Relaxed structures from a DFT study of interstitial H at the coherent twin boundary on (111) in C (Fd-3m)

They can include metastable forms and reference structures, such as a clean host or a free molecule. Learned potentials proposed many of the starting structures, and made any amorphous part.

A guest at one site (C432H, charge +1), relaxed in r2SCAN:
433
Lattice="7.5515 -4.3599 0 0 8.7197 0 0 0 37.0507" pbc="T T T"
C 6.293 -2.188 1.507
C 2.517 -0.008 1.507
C 5.034 -0.008 1.507
C 1.258 2.172 1.507
C 3.775 2.172 1.507
C 6.292 2.172 1.507
C 0 4.351 1.506
C 2.517 4.352 1.507
C 5.034 4.352 1.507
C 1.259 6.532 1.507
C 3.776 6.532 1.507
C 0 8.712 1.507
C 3.776 -0.735 2.021
C 6.293 -0.735 2.02
C 0 1.445 2.021
C 2.516 1.445 2.021
C 5.034 1.445 2.02
C 1.258 3.624 2.019
C 3.775 3.625 2.021
C 6.292 3.625 2.02
C 0 5.803 2.018
C 2.517 5.805 2.02
C 5.035 5.805 2.021
C 1.259 7.985 2.02
C 3.776 -0.735 3.562
C 6.292 -0.736 3.561
C 0 1.445 3.563
C 2.517 1.445 3.564
C 5.033 1.444 3.561
C 1.259 3.623 3.56
C 3.775 3.625 3.562
C 6.292 3.623 3.561
C 0 5.799 3.556
C 2.518 5.804 3.561
C 5.034 5.804 3.562
C 1.259 7.983 3.562
C 5.035 -1.462 4.076
C 1.257 0.719 4.078
C 3.775 0.718 4.076
C 6.292 0.716 4.073
C 0 2.899 4.075
C 2.516 2.898 4.076
C 5.033 2.897 4.075
C 1.259 5.075 4.072
C 3.776 5.078 4.075
C 6.293 5.078 4.076
C 0 7.25 4.066
C 2.518 7.257 4.075
C 5.034 -1.462 5.618
C 1.261 0.718 5.625
C 3.775 0.719 5.617
C 6.29 0.713 5.613
C -0.001 2.902 5.617
C 2.518 2.9 5.618
C 5.032 2.896 5.616
C 1.262 5.072 5.612
C 3.777 5.079 5.616
C 6.289 5.076 5.62
C 0 7.231 5.597
C 2.519 7.255 5.616
C 6.298 -2.185 6.133
C 2.518 -0.009 6.131
C 5.032 -0.008 6.132
C 1.253 2.181 6.136
C 3.773 2.172 6.134
C 6.287 2.161 6.126
C 7.55 4.33 6.107
C -0.001 4.354 6.132
C 2.521 4.353 6.132
C 5.033 4.352 6.132
C 1.265 6.517 6.124
C 3.779 6.532 6.133
C 7.54 4.108 7.579
C 3.781 -2.182 7.675
C 6.278 -2.156 7.677
C 2.512 -0.008 7.667
C 5.024 0.001 7.674
C 6.279 2.145 7.668
C 1.275 2.236 7.682
C 3.772 2.176 7.675
C -0.001 4.365 7.676
C 2.533 4.365 7.675
C 5.036 4.356 7.67
C 1.276 6.492 7.666
C 5.04 -2.908 8.203
C 3.774 -0.728 8.196
C 6.281 -0.702 8.202
H 0.324 0.634 8.209
C 5.022 1.445 8.196
C 7.55 1.441 8.195
C 2.507 1.456 8.203
C 3.779 3.63 8.196
C 6.276 3.595 8.186
C 1.276 3.671 8.202
C 2.534 5.802 8.196
C 1.283 7.92 8.179
C 7.548 -2.65 8.281
C 5.035 -2.898 9.768
C 7.547 -2.837 9.807
C 1.257 -0.727 9.757
C 3.775 -0.719 9.763
C 6.285 -0.706 9.772
C 2.514 1.462 9.768
C 5.031 1.462 9.764
C 7.551 1.459 9.764
C 3.777 3.641 9.763
C 6.295 3.64 9.757
C 1.267 3.657 9.773
C 2.521 5.821 9.765
C 7.55 -4.341 10.266
C 3.776 -2.17 10.284
C 6.279 -2.151 10.305
C 2.516 0.007 10.278
C 5.03 0.015 10.286
C 1.269 2.209 10.303
C 3.775 2.19 10.283
C 6.294 2.188 10.281
C 0 4.374 10.287
C 2.522 4.374 10.287
C 5.035 4.368 10.279
C 1.257 6.545 10.282
C 3.775 -2.169 11.825
C 6.287 -2.163 11.836
C 0 0.016 11.817
C 2.515 0.009 11.821
C 5.032 0.013 11.826
C 1.263 2.197 11.835
C 3.775 2.191 11.824
C 6.293 2.191 11.822
C 0 4.373 11.827
C 2.52 4.372 11.827
C 5.036 4.369 11.822
C 1.258 6.55 11.823
C 6.292 -3.621 12.337
C 2.516 -1.443 12.337
C 5.03 -1.439 12.344
C 1.259 0.739 12.336
C 3.774 0.738 12.337
C 6.292 0.739 12.338
C -0.001 2.921 12.344
C 2.52 2.92 12.343
C 5.035 2.917 12.337
C 1.259 5.098 12.339
C 3.777 5.098 12.338
C 0 7.279 12.332
C 6.293 -3.623 13.879
C 2.516 -1.443 13.879
C 5.032 -1.442 13.882
C 1.258 0.737 13.879
C 3.774 0.737 13.879
C 6.292 0.738 13.879
C 0 2.918 13.882
C 2.518 2.918 13.882
C 5.034 2.917 13.879
C 1.259 5.098 13.88
C 3.777 5.097 13.879
C 0 7.279 13.877
C 5.034 -2.896 14.393
C 1.258 -0.716 14.392
C 3.774 -0.716 14.394
C 6.292 -0.715 14.394
C 0 1.464 14.393
C 2.517 1.464 14.393
C 5.034 1.464 14.392
C 1.259 3.644 14.394
C 3.777 3.644 14.394
C 6.293 3.644 14.392
C 0 5.824 14.391
C 2.517 5.824 14.392
C 5.034 -2.897 15.934
C 1.258 -0.717 15.933
C 3.775 -0.717 15.934
C 6.292 -0.717 15.934
C 0 1.462 15.934
C 2.517 1.462 15.934
C 5.034 1.463 15.934
C 1.258 3.643 15.935
C 3.776 3.643 15.934
C 6.293 3.642 15.933
C 0 5.823 15.933
C 2.517 5.823 15.934
C 3.775 -2.171 16.447
C 6.293 -2.171 16.447
C 0 0.009 16.447
C 2.516 0.009 16.447
C 5.034 0.009 16.447
C 1.258 2.189 16.447
C 3.775 2.189 16.447
C 6.293 2.189 16.447
C 0 4.369 16.447
C 2.517 4.369 16.447
C 5.034 4.369 16.447
C 1.258 6.549 16.447
C 3.775 -2.172 17.988
C 6.293 -2.172 17.988
C 0 0.008 17.988
C 2.517 0.008 17.988
C 5.034 0.008 17.988
C 1.258 2.188 17.988
C 3.775 2.188 17.988
C 6.293 2.188 17.988
C 0 4.368 17.988
C 2.517 4.368 17.988
C 5.034 4.368 17.988
C 1.258 6.548 17.988
C 6.293 -3.626 18.501
C 2.517 -1.446 18.501
C 5.034 -1.446 18.501
C 1.258 0.734 18.501
C 3.775 0.734 18.501
C 6.292 0.734 18.501
C 0 2.914 18.501
C 2.517 2.914 18.501
C 5.034 2.914 18.501
C 1.258 5.094 18.501
C 3.775 5.094 18.501
C 0 7.274 18.501
C 6.293 -3.627 20.042
C 2.517 -1.447 20.042
C 5.034 -1.447 20.042
C 1.258 0.733 20.042
C 3.775 0.733 20.042
C 6.293 0.733 20.042
C 0 2.913 20.042
C 2.517 2.913 20.042
C 5.034 2.913 20.042
C 1.258 5.093 20.042
C 3.775 5.093 20.042
C 0 7.273 20.042
C 5.034 -2.901 20.555
C 1.258 -0.721 20.555
C 3.775 -0.721 20.555
C 6.293 -0.721 20.555
C 0 1.459 20.555
C 2.517 1.459 20.555
C 5.034 1.459 20.555
C 1.258 3.639 20.555
C 3.775 3.639 20.555
C 6.293 3.639 20.555
C 0 5.819 20.555
C 2.517 5.819 20.555
C 5.034 -2.902 22.096
C 1.258 -0.722 22.096
C 3.775 -0.722 22.096
C 6.293 -0.722 22.096
C 0 1.458 22.096
C 2.517 1.458 22.096
C 5.034 1.458 22.096
C 1.258 3.638 22.096
C 3.775 3.638 22.096
C 6.293 3.638 22.096
C 0 5.818 22.096
C 2.517 5.818 22.096
C 3.775 -2.176 22.61
C 6.293 -2.176 22.61
C 0 0.004 22.609
C 2.517 0.004 22.61
C 5.034 0.004 22.609
C 1.258 2.184 22.61
C 3.775 2.184 22.61
C 6.293 2.184 22.61
C 0 4.364 22.609
C 2.517 4.364 22.609
C 5.034 4.364 22.609
C 1.258 6.544 22.61
C 3.775 -2.177 24.15
C 6.293 -2.177 24.15
C 0 0.003 24.15
C 2.517 0.003 24.15
C 5.034 0.003 24.15
C 1.258 2.183 24.15
C 3.775 2.183 24.15
C 6.293 2.183 24.15
C 0 4.363 24.15
C 2.517 4.363 24.15
C 5.034 4.363 24.15
C 1.258 6.543 24.15
C 6.293 -3.63 24.664
C 2.517 -1.45 24.664
C 5.034 -1.45 24.664
C 1.258 0.729 24.664
C 3.775 0.729 24.664
C 6.293 0.729 24.664
C 0 2.909 24.664
C 2.517 2.909 24.664
C 5.034 2.909 24.664
C 1.258 5.089 24.664
C 3.775 5.089 24.664
C 0 7.269 24.664
C 6.293 -3.632 26.203
C 2.517 -1.452 26.203
C 5.034 -1.452 26.203
C 1.258 0.728 26.203
C 3.775 0.728 26.203
C 6.293 0.728 26.203
C 0 2.908 26.203
C 2.517 2.908 26.203
C 5.034 2.908 26.203
C 1.258 5.088 26.203
C 3.775 5.088 26.203
C 0 7.268 26.203
C 5.034 -2.905 26.72
C 1.258 -0.725 26.72
C 3.775 -0.725 26.72
C 6.293 -0.725 26.72
C 0 1.455 26.72
C 2.517 1.455 26.72
C 5.034 1.455 26.72
C 1.258 3.634 26.72
C 3.775 3.634 26.72
C 6.293 3.634 26.72
C 0 5.814 26.72
C 2.517 5.814 26.72
C 5.034 -2.907 28.285
C 1.258 -0.727 28.285
C 3.775 -0.727 28.285
C 6.293 -0.727 28.285
C 0 1.453 28.285
C 2.517 1.453 28.285
C 5.034 1.453 28.285
C 1.258 3.633 28.285
C 3.775 3.633 28.285
C 6.293 3.633 28.285
C 0 5.813 28.285
C 2.517 5.813 28.285
C 6.293 -3.634 28.801
C 2.517 -1.454 28.801
C 5.034 -1.454 28.801
C 1.258 0.726 28.801
C 3.775 0.726 28.801
C 6.293 0.726 28.801
C 0 2.906 28.801
C 2.517 2.906 28.801
C 5.034 2.906 28.801
C 1.258 5.086 28.801
C 3.775 5.086 28.801
C 0 7.266 28.801
C 5.034 -1.455 30.341
C 1.258 0.725 30.341
C 3.775 0.725 30.341
C 6.293 0.725 30.341
C 0 2.905 30.341
C 2.517 2.905 30.341
C 5.034 2.905 30.341
C 1.258 5.085 30.341
C 3.775 5.085 30.341
C 6.293 5.085 30.341
C 0 7.265 30.341
C 2.517 7.265 30.341
C 6.293 -2.182 30.854
C 2.517 -0.002 30.854
C 5.034 -0.002 30.854
C 1.258 2.178 30.854
C 3.775 2.178 30.854
C 6.293 2.178 30.854
C 0 4.358 30.854
C 2.517 4.358 30.854
C 5.034 4.358 30.854
C 1.258 6.538 30.854
C 3.775 6.538 30.854
C 0 8.718 30.854
C 6.293 -2.183 32.395
C 2.517 -0.003 32.395
C 5.034 -0.003 32.395
C 1.258 2.177 32.395
C 3.775 2.177 32.395
C 6.293 2.177 32.395
C 0 4.357 32.395
C 2.517 4.357 32.395
C 5.034 4.357 32.395
C 1.258 6.537 32.395
C 3.775 6.537 32.395
C 0 8.716 32.395
C 3.775 -0.73 32.908
C 6.293 -0.73 32.908
C 0 1.45 32.908
C 2.517 1.45 32.908
C 5.034 1.45 32.908
C 1.258 3.63 32.908
C 3.775 3.63 32.908
C 6.293 3.63 32.908
C 0 5.81 32.908
C 2.517 5.81 32.908
C 5.034 5.81 32.908
C 1.258 7.989 32.908
C 3.775 -0.731 34.449
C 6.293 -0.731 34.449
C 0 1.448 34.449
C 2.517 1.448 34.449
C 5.034 1.449 34.449
C 1.258 3.628 34.449
C 3.775 3.628 34.449
C 6.293 3.628 34.449
C 0 5.808 34.449
C 2.517 5.808 34.449
C 5.034 5.808 34.449
C 1.258 7.988 34.449
C 5.034 -1.458 34.962
C 1.258 0.721 34.962
C 3.775 0.722 34.962
C 6.293 0.721 34.962
C 0 2.901 34.962
C 2.517 2.901 34.962
C 5.034 2.901 34.962
C 1.258 5.081 34.962
C 3.775 5.081 34.962
C 6.293 5.081 34.962
C 0 7.261 34.962
C 2.517 7.261 34.962
C 5.034 -1.46 36.503
C 1.258 0.72 36.503
C 3.775 0.72 36.504
C 6.293 0.72 36.503
C 0 2.9 36.503
C 2.517 2.9 36.503
C 5.034 2.9 36.504
C 1.258 5.08 36.503
C 3.775 5.08 36.503
C 6.293 5.08 36.503
C 0 7.26 36.504
C 2.517 7.26 36.504
C 6.293 -2.187 37.017
C 2.517 -0.007 37.017
C 5.034 -0.007 37.017
C 1.258 2.173 37.017
C 3.775 2.173 37.017
C 6.292 2.173 37.016
C 0 4.353 37.016
C 2.517 4.353 37.017
C 5.034 4.353 37.017
C 1.258 6.533 37.017
C 3.776 6.533 37.017
C 0 8.713 37.017

A guest at one site (C432H, charge +1), relaxed in r2SCAN:
433
Lattice="7.5515 -4.3599 0 0 8.7197 0 0 0 37.0507" pbc="T T T"
C 3.776 -2.18 1.497
C 6.292 -2.179 1.497
C 0 0.001 1.496
C 2.517 0 1.497
C 5.034 0.001 1.496
C 1.258 2.181 1.497
C 3.776 2.181 1.497
C 6.294 2.181 1.497
C -0.001 4.361 1.497
C 2.517 4.361 1.496
C 5.035 4.361 1.497
C 1.259 6.54 1.497
C 5.034 -2.906 2.011
C 7.551 -2.906 2.009
C 1.258 -0.727 2.009
C 3.776 -0.727 2.009
C 6.292 -0.725 2.009
C 2.517 1.454 2.008
C 5.036 1.454 2.008
C 1.258 3.635 2.009
C 3.777 3.635 2.008
C 6.294 3.635 2.009
C 0 5.814 2.011
C 2.517 5.813 2.009
C 7.549 -2.905 3.548
C 3.776 -0.729 3.548
C 6.291 -0.725 3.55
C 2.517 1.454 3.547
C 5.037 1.454 3.547
C 1.257 3.636 3.548
C 3.778 3.636 3.547
C 6.296 3.635 3.548
C 2.517 5.812 3.55
C 1.258 7.991 3.548
C 5.034 -2.906 3.552
C 0 5.814 3.552
C 6.293 -3.632 4.066
C 5.034 -1.453 4.066
C 7.548 -1.451 4.059
C 1.256 0.726 4.057
C 3.779 0.725 4.055
C 6.293 0.727 4.066
C 2.517 2.911 4.055
C 5.04 2.91 4.056
C 1.258 5.087 4.066
C 3.776 5.088 4.066
C 0 7.267 4.066
C 2.517 7.263 4.059
C 6.292 -3.632 5.61
C 5.034 -1.454 5.61
C 7.544 -1.448 5.598
C 1.253 0.724 5.593
C 3.781 0.724 5.59
C 6.294 0.728 5.61
C 2.517 2.914 5.59
C 5.045 2.913 5.592
C 1.258 5.087 5.61
C 3.776 5.088 5.61
C 0 7.266 5.61
C 2.517 7.258 5.598
C 3.776 -2.18 6.125
C 6.292 -2.18 6.125
C 2.516 -0.013 6.086
C 5.036 0 6.122
C 1.246 2.187 6.086
C 3.791 2.189 6.075
C 6.294 2.18 6.123
C 0 4.361 6.125
C 2.517 4.362 6.122
C 5.035 4.362 6.123
C 7.549 4.359 6.123
C 1.258 6.54 6.125
C 2.515 -0.017 7.631
C 1.242 2.187 7.631
C 3.796 2.192 7.602
C 3.774 -2.179 7.671
C 6.293 -2.18 7.671
C 5.035 0 7.669
C 6.291 2.181 7.67
C 0 4.359 7.671
C 2.516 4.361 7.669
C 5.034 4.359 7.67
C 7.549 4.359 7.67
C 1.258 6.54 7.671
C 2.507 1.448 7.898
C 5.033 -2.906 8.192
C 1.255 -0.723 8.189
C 3.776 -0.721 8.188
C 6.293 -0.727 8.193
C 0.001 1.449 8.189
C 5.029 1.451 8.185
C 7.551 1.453 8.192
C 1.263 3.632 8.188
C 3.77 3.631 8.185
C 6.291 3.633 8.192
C 2.516 5.815 8.192
H 2.795 1.608 8.978
C 5.033 -2.906 9.763
C 1.255 -0.723 9.766
C 3.776 -0.721 9.767
C 6.293 -0.727 9.763
C 0.001 1.449 9.766
C 5.029 1.451 9.771
C 7.551 1.453 9.763
C 1.263 3.632 9.767
C 3.77 3.631 9.771
C 6.291 3.633 9.763
C 2.516 5.815 9.763
C 2.507 1.448 10.057
C 3.774 -2.179 10.285
C 6.293 -2.18 10.284
C 2.515 -0.017 10.325
C 5.035 0 10.286
C 1.242 2.187 10.324
C 6.291 2.181 10.285
C 0 4.359 10.285
C 2.516 4.361 10.286
C 5.034 4.359 10.285
C 7.549 4.359 10.286
C 1.258 6.54 10.284
C 3.796 2.192 10.353
C 3.776 -2.18 11.831
C 6.292 -2.18 11.83
C 5.036 0 11.833
C 6.294 2.18 11.832
C 0 4.361 11.83
C 2.517 4.362 11.833
C 5.035 4.362 11.832
C 7.549 4.359 11.832
C 1.258 6.54 11.83
C 2.516 -0.013 11.869
C 1.246 2.187 11.869
C 3.791 2.189 11.88
C 6.292 -3.632 12.346
C 5.034 -1.454 12.346
C 6.294 0.728 12.346
C 1.258 5.087 12.346
C 3.776 5.088 12.346
C 0 7.266 12.346
C 7.544 -1.448 12.358
C 1.253 0.724 12.362
C 3.781 0.724 12.365
C 2.517 2.914 12.365
C 5.045 2.913 12.363
C 2.517 7.258 12.358
C 6.293 -3.632 13.89
C 5.034 -1.453 13.89
C 7.548 -1.451 13.896
C 1.256 0.726 13.899
C 3.779 0.725 13.9
C 6.293 0.727 13.89
C 2.517 2.911 13.9
C 5.04 2.91 13.899
C 1.258 5.087 13.89
C 3.776 5.088 13.89
C 0 7.267 13.89
C 2.517 7.263 13.896
C 5.034 -2.906 14.403
C 7.549 -2.905 14.407
C 3.776 -0.729 14.408
C 6.291 -0.725 14.406
C 2.517 1.454 14.408
C 5.037 1.454 14.408
C 1.257 3.636 14.408
C 3.778 3.636 14.408
C 6.296 3.635 14.407
C 0 5.814 14.403
C 2.517 5.812 14.406
C 1.258 7.991 14.407
C 5.034 -2.906 15.945
C 7.551 -2.906 15.947
C 1.258 -0.727 15.947
C 3.776 -0.727 15.947
C 6.292 -0.725 15.946
C 2.517 1.454 15.947
C 5.036 1.454 15.947
C 1.258 3.635 15.947
C 3.777 3.635 15.947
C 6.294 3.635 15.947
C 0 5.814 15.945
C 2.517 5.813 15.946
C 3.776 -2.18 16.459
C 6.292 -2.179 16.458
C 0 0.001 16.459
C 2.517 0 16.459
C 5.034 0.001 16.459
C 1.258 2.181 16.459
C 3.776 2.181 16.459
C 6.294 2.181 16.459
C -0.001 4.361 16.459
C 2.517 4.361 16.459
C 5.035 4.361 16.459
C 1.259 6.54 16.458
C 3.776 -2.18 17.998
C 6.293 -2.179 17.998
C 0 0.001 17.999
C 2.517 0 17.998
C 5.034 0.001 17.999
C 1.259 2.181 17.998
C 3.776 2.181 17.998
C 6.293 2.181 17.998
C 0 4.361 17.998
C 2.517 4.361 17.999
C 5.035 4.361 17.998
C 1.259 6.54 17.998
C 6.293 -3.632 18.511
C 2.517 -1.453 18.511
C 5.034 -1.453 18.511
C 1.259 0.727 18.511
C 3.776 0.727 18.511
C 6.293 0.727 18.511
C 0 2.907 18.511
C 2.517 2.907 18.511
C 5.035 2.907 18.511
C 1.259 5.087 18.511
C 3.776 5.087 18.511
C 0 7.267 18.511
C 6.293 -3.632 20.05
C 2.517 -1.453 20.05
C 5.034 -1.453 20.05
C 1.259 0.727 20.05
C 3.776 0.727 20.05
C 6.293 0.727 20.05
C 0 2.907 20.05
C 2.517 2.907 20.05
C 5.035 2.907 20.05
C 1.259 5.087 20.05
C 3.776 5.087 20.05
C 0 7.267 20.05
C 5.034 -2.906 20.563
C 1.259 -0.726 20.563
C 3.776 -0.726 20.563
C 6.293 -0.726 20.563
C 0 1.454 20.563
C 2.517 1.454 20.563
C 5.034 1.454 20.563
C 1.259 3.634 20.563
C 3.776 3.634 20.563
C 6.293 3.634 20.563
C 0 5.814 20.563
C 2.517 5.814 20.563
C 5.034 -2.906 22.102
C 1.259 -0.726 22.102
C 3.776 -0.726 22.102
C 6.293 -0.726 22.102
C 0 1.454 22.102
C 2.517 1.454 22.102
C 5.034 1.454 22.102
C 1.259 3.634 22.102
C 3.776 3.634 22.102
C 6.293 3.634 22.102
C 0 5.814 22.102
C 2.517 5.814 22.102
C 3.776 -2.179 22.615
C 6.293 -2.179 22.615
C 0 0.001 22.615
C 2.517 0.001 22.615
C 5.034 0.001 22.615
C 1.259 2.181 22.615
C 3.776 2.181 22.615
C 6.293 2.181 22.615
C 0 4.361 22.615
C 2.517 4.361 22.615
C 5.034 4.361 22.615
C 1.259 6.54 22.615
C 3.776 -2.179 24.154
C 6.293 -2.179 24.154
C 0 0.001 24.154
C 2.517 0.001 24.154
C 5.034 0.001 24.154
C 1.259 2.181 24.154
C 3.776 2.181 24.154
C 6.293 2.181 24.154
C 0 4.361 24.154
C 2.517 4.361 24.154
C 5.034 4.361 24.154
C 1.259 6.54 24.154
C 6.293 -3.633 24.667
C 2.517 -1.453 24.667
C 5.034 -1.453 24.667
C 1.259 0.727 24.667
C 3.776 0.727 24.667
C 6.293 0.727 24.667
C 0 2.907 24.667
C 2.517 2.907 24.667
C 5.034 2.907 24.667
C 1.259 5.087 24.667
C 3.776 5.087 24.667
C 0 7.267 24.667
C 6.293 -3.633 26.205
C 2.517 -1.453 26.205
C 5.034 -1.453 26.205
C 1.259 0.727 26.205
C 3.776 0.727 26.205
C 6.293 0.727 26.205
C 0 2.907 26.205
C 2.517 2.907 26.205
C 5.034 2.907 26.205
C 1.259 5.087 26.205
C 3.776 5.087 26.205
C 0 7.267 26.205
C 5.034 -2.906 26.721
C 1.259 -0.726 26.721
C 3.776 -0.726 26.721
C 6.293 -0.726 26.721
C 0 1.454 26.721
C 2.517 1.454 26.721
C 5.034 1.454 26.721
C 1.259 3.634 26.721
C 3.776 3.634 26.721
C 6.293 3.634 26.721
C 0 5.814 26.721
C 2.517 5.814 26.721
C 5.034 -2.906 28.285
C 1.259 -0.726 28.285
C 3.776 -0.726 28.285
C 6.293 -0.726 28.285
C 0 1.454 28.285
C 2.517 1.454 28.285
C 5.034 1.454 28.285
C 1.259 3.634 28.285
C 3.776 3.634 28.285
C 6.293 3.634 28.285
C 0 5.814 28.285
C 2.517 5.814 28.285
C 6.293 -3.633 28.801
C 2.517 -1.453 28.801
C 5.034 -1.453 28.801
C 1.259 0.727 28.801
C 3.776 0.727 28.801
C 6.293 0.727 28.801
C 0 2.907 28.801
C 2.517 2.907 28.801
C 5.034 2.907 28.801
C 1.259 5.087 28.801
C 3.776 5.087 28.801
C 0 7.267 28.801
C 6.293 -3.633 30.339
C 2.517 -1.453 30.339
C 5.034 -1.453 30.339
C 1.259 0.727 30.339
C 3.776 0.727 30.339
C 6.293 0.727 30.339
C 0 2.907 30.339
C 2.517 2.907 30.339
C 5.034 2.907 30.339
C 1.259 5.087 30.339
C 3.776 5.087 30.339
C 0 7.267 30.339
C 3.776 -2.179 30.852
C 6.293 -2.179 30.852
C 0 0.001 30.852
C 2.517 0.001 30.852
C 5.034 0.001 30.852
C 1.259 2.181 30.852
C 3.776 2.181 30.852
C 6.293 2.181 30.852
C 0 4.361 30.852
C 2.517 4.361 30.852
C 5.034 4.361 30.852
C 1.259 6.54 30.852
C 3.776 -2.179 32.391
C 6.293 -2.179 32.391
C 0 0.001 32.391
C 2.517 0.001 32.391
C 5.034 0.001 32.391
C 1.259 2.181 32.391
C 3.776 2.181 32.391
C 6.293 2.181 32.391
C 0 4.361 32.391
C 2.517 4.361 32.391
C 5.034 4.361 32.391
C 1.259 6.54 32.391
C 5.034 -2.906 32.904
C 1.259 -0.726 32.904
C 3.776 -0.726 32.904
C 6.293 -0.726 32.904
C 0 1.454 32.904
C 2.517 1.454 32.904
C 5.034 1.454 32.904
C 1.259 3.634 32.904
C 3.776 3.634 32.904
C 6.293 3.634 32.904
C 0 5.814 32.904
C 2.517 5.814 32.904
C 5.034 -2.906 34.443
C 1.259 -0.726 34.443
C 3.776 -0.726 34.443
C 6.293 -0.726 34.443
C 0 1.454 34.443
C 2.517 1.454 34.443
C 5.034 1.454 34.443
C 1.259 3.634 34.443
C 3.776 3.634 34.443
C 6.293 3.634 34.443
C 0 5.814 34.443
C 2.517 5.814 34.443
C 6.293 -3.632 34.956
C 2.517 -1.453 34.956
C 5.034 -1.453 34.956
C 1.259 0.727 34.956
C 3.776 0.727 34.956
C 6.293 0.727 34.956
C 0 2.907 34.956
C 2.517 2.907 34.956
C 5.034 2.907 34.956
C 1.259 5.087 34.956
C 3.776 5.087 34.956
C 0 7.267 34.956
C 6.293 -3.632 36.495
C 2.517 -1.453 36.495
C 5.034 -1.453 36.495
C 1.259 0.727 36.495
C 3.776 0.727 36.495
C 6.293 0.727 36.495
C 0 2.907 36.495
C 2.517 2.907 36.495
C 5.035 2.907 36.495
C 1.259 5.087 36.495
C 3.776 5.087 36.495
C 0 7.267 36.495
C 3.776 -2.18 37.008
C 6.293 -2.179 37.008
C 0 0.001 37.007
C 2.517 0 37.008
C 5.034 0.001 37.007
C 1.258 2.181 37.008
C 3.776 2.181 37.008
C 6.293 2.181 37.008
C 0 4.361 37.008
C 2.517 4.36 37.007
C 5.035 4.361 37.008
C 1.259 6.54 37.008
